Relaxed structures: Fm-3m MgO(100) on Fm-3m BaSe(100)

5 cells of MgO(100) on 2 of BaSe(100), with [031] along [001]; the film is strained by −0.1% and −0.1% in the plane and +0.3% along its normal. The learned potential PET-MAD placed the film on the substrate, for up to three pairs of terminations. DFT then relaxed up to 6 Å on each side of the interface, with the rest of the substrate held and the rest of the film rigid, and the same atoms of each slab alone.

The interface (12 Ba, 45 Mg, 45 O and 12 Se atoms), relaxed in r2SCAN+rVV10:
114
Lattice="4.6734 4.6734 0 -4.6734 4.6734 0 0 0 50.4" pbc="T T F"
Se 0.002 0.005 7.005
Ba -2.334 2.341 7.027
Ba 2.339 2.34 7.027
Se 0.002 4.679 7.005
Ba 0.003 0.005 10.257
Se -2.335 2.343 10.263
Se 2.338 2.343 10.263
Ba 0.003 4.679 10.257
Se 0 0 13.578
Ba -2.337 2.337 13.578
Ba 2.337 2.337 13.578
Se 0 4.673 13.578
Ba 0 0 16.882
Se -2.337 2.337 16.882
Se 2.337 2.337 16.882
Ba 0 4.673 16.882
Ba -2.335 2.335 20.183
Se 0.001 4.673 20.196
Ba -2.338 7.007 20.19
Se 0 9.343 20.196
Se 2.328 2.338 23.449
Se 2.344 7.001 23.44
Ba 0.009 4.672 23.462
Ba 4.665 4.668 23.459
Mg 2.243 2.43 26.348
O 0.353 1.472 26.533
O 1.268 4.324 26.506
O -1.469 5.219 26.546
O -0.542 8.081 26.519
Mg 3.137 5.267 26.644
O -2.44 2.442 26.733
Mg -0.589 3.334 26.667
Mg -3.332 4.292 26.681
Mg 0.385 6.212 26.66
Mg 0.387 1.506 28.696
O 2.239 2.44 28.677
O -0.552 3.373 28.722
O -3.372 4.319 28.727
Mg 1.307 4.288 28.693
O 3.172 5.229 28.715
Mg -1.501 5.261 28.698
O 0.358 6.175 28.72
Mg -0.586 8.045 28.694
Mg -2.436 2.435 28.752
O 0.369 1.505 30.811
O -2.435 2.437 30.818
Mg 2.238 2.438 30.808
Mg -0.56 3.375 30.815
Mg -3.373 4.312 30.816
O 1.306 4.307 30.811
O -1.502 5.243 30.811
Mg 3.176 5.237 30.814
Mg 0.364 6.174 30.815
O -0.567 8.044 30.811
Mg 0.369 1.503 32.914
Mg -2.435 2.438 32.914
O 2.238 2.438 32.914
O -0.566 3.372 32.914
O -3.37 4.307 32.914
Mg 1.304 4.307 32.914
Mg -1.5 5.242 32.914
O 3.173 5.242 32.914
O 0.369 6.176 32.914
Mg -0.566 8.046 32.914
O 0.369 1.503 35.013
O -2.435 2.438 35.013
Mg 2.238 2.438 35.013
Mg -0.566 3.372 35.013
Mg -3.37 4.307 35.013
O 1.304 4.307 35.013
O -1.5 5.242 35.013
Mg 3.173 5.242 35.013
Mg 0.369 6.176 35.013
O -0.566 8.046 35.013
Mg 0.369 1.503 37.112
Mg -2.435 2.438 37.112
O 2.238 2.438 37.112
O -0.566 3.372 37.112
O -3.37 4.307 37.112
Mg 1.304 4.307 37.112
Mg -1.5 5.242 37.112
O 3.173 5.242 37.112
O 0.369 6.176 37.112
Mg -0.566 8.046 37.112
O 0.367 1.503 39.196
O -2.437 2.438 39.196
Mg 2.237 2.438 39.214
Mg -0.567 3.372 39.214
Mg -3.371 4.307 39.214
O 1.302 4.307 39.196
O -1.502 5.242 39.196
Mg 3.171 5.242 39.214
Mg 0.367 6.176 39.214
O -0.567 8.046 39.196
Mg 0.367 1.504 41.309
Mg -2.437 2.438 41.309
O 2.236 2.438 41.291
O -0.569 3.373 41.291
O -3.373 4.307 41.291
Mg 1.302 4.308 41.309
Mg -1.502 5.242 41.309
O 3.17 5.242 41.291
O 0.366 6.177 41.291
Mg -0.568 8.047 41.309
O 0.367 1.504 43.414
O -2.437 2.439 43.414
Mg 2.236 2.439 43.399
Mg -0.568 3.373 43.399
Mg -3.372 4.308 43.399
O 1.302 4.308 43.414
O -1.502 5.243 43.414
Mg 3.171 5.243 43.399
Mg 0.367 6.177 43.399
O -0.568 8.047 43.414

The strained slab of Fm-3m MgO(100) alone (45 Mg and 45 O atoms), relaxed in r2SCAN+rVV10:
90
Lattice="4.6734 4.6734 0 -4.6734 4.6734 0 0 0 30.24" pbc="T T F"
O 0.37 1.502 6.691
O -2.434 2.437 6.691
Mg 2.239 2.437 6.731
Mg -0.565 3.372 6.731
Mg -3.369 4.306 6.731
O 1.304 4.306 6.691
O -1.5 5.241 6.691
Mg 3.174 5.241 6.731
Mg 0.37 6.176 6.731
O -0.565 8.045 6.691
Mg 0.37 1.502 8.813
Mg -2.434 2.437 8.813
O 2.239 2.437 8.82
O -0.565 3.372 8.82
O -3.369 4.306 8.82
Mg 1.304 4.306 8.813
Mg -1.5 5.241 8.813
O 3.174 5.241 8.82
O 0.37 6.176 8.82
Mg -0.565 8.045 8.813
O 0.37 1.502 10.919
O -2.434 2.437 10.919
Mg 2.239 2.437 10.919
Mg -0.565 3.372 10.919
Mg -3.369 4.306 10.919
O 1.305 4.306 10.919
O -1.499 5.241 10.919
Mg 3.174 5.241 10.919
Mg 0.37 6.176 10.919
O -0.565 8.045 10.919
Mg 0.37 1.502 13.021
Mg -2.434 2.437 13.021
O 2.239 2.437 13.021
O -0.565 3.372 13.021
O -3.369 4.306 13.021
Mg 1.305 4.306 13.021
Mg -1.499 5.241 13.021
O 3.174 5.241 13.021
O 0.37 6.176 13.021
Mg -0.565 8.045 13.021
O 0.37 1.502 15.12
O -2.434 2.437 15.12
Mg 2.239 2.437 15.12
Mg -0.565 3.372 15.12
Mg -3.369 4.306 15.12
O 1.305 4.306 15.12
O -1.499 5.241 15.12
Mg 3.174 5.241 15.12
Mg 0.37 6.176 15.12
O -0.565 8.045 15.12
Mg 0.37 1.502 17.219
Mg -2.434 2.437 17.219
O 2.239 2.437 17.219
O -0.565 3.372 17.219
O -3.369 4.306 17.219
Mg 1.305 4.306 17.219
Mg -1.499 5.241 17.219
O 3.174 5.241 17.219
O 0.37 6.176 17.219
Mg -0.565 8.045 17.219
O 0.368 1.502 19.303
O -2.436 2.437 19.303
Mg 2.238 2.437 19.321
Mg -0.566 3.372 19.321
Mg -3.37 4.306 19.321
O 1.303 4.306 19.303
O -1.501 5.241 19.303
Mg 3.173 5.241 19.321
Mg 0.369 6.176 19.321
O -0.566 8.045 19.303
Mg 0.368 1.503 21.416
Mg -2.436 2.438 21.416
O 2.237 2.437 21.397
O -0.567 3.372 21.397
O -3.371 4.307 21.397
Mg 1.303 4.307 21.416
Mg -1.501 5.242 21.416
O 3.171 5.241 21.397
O 0.367 6.176 21.397
Mg -0.566 8.046 21.416
O 0.368 1.503 23.521
O -2.436 2.438 23.521
Mg 2.238 2.438 23.506
Mg -0.566 3.373 23.506
Mg -3.37 4.307 23.506
O 1.303 4.307 23.521
O -1.501 5.242 23.521
Mg 3.172 5.242 23.506
Mg 0.368 6.176 23.506
O -0.566 8.046 23.521
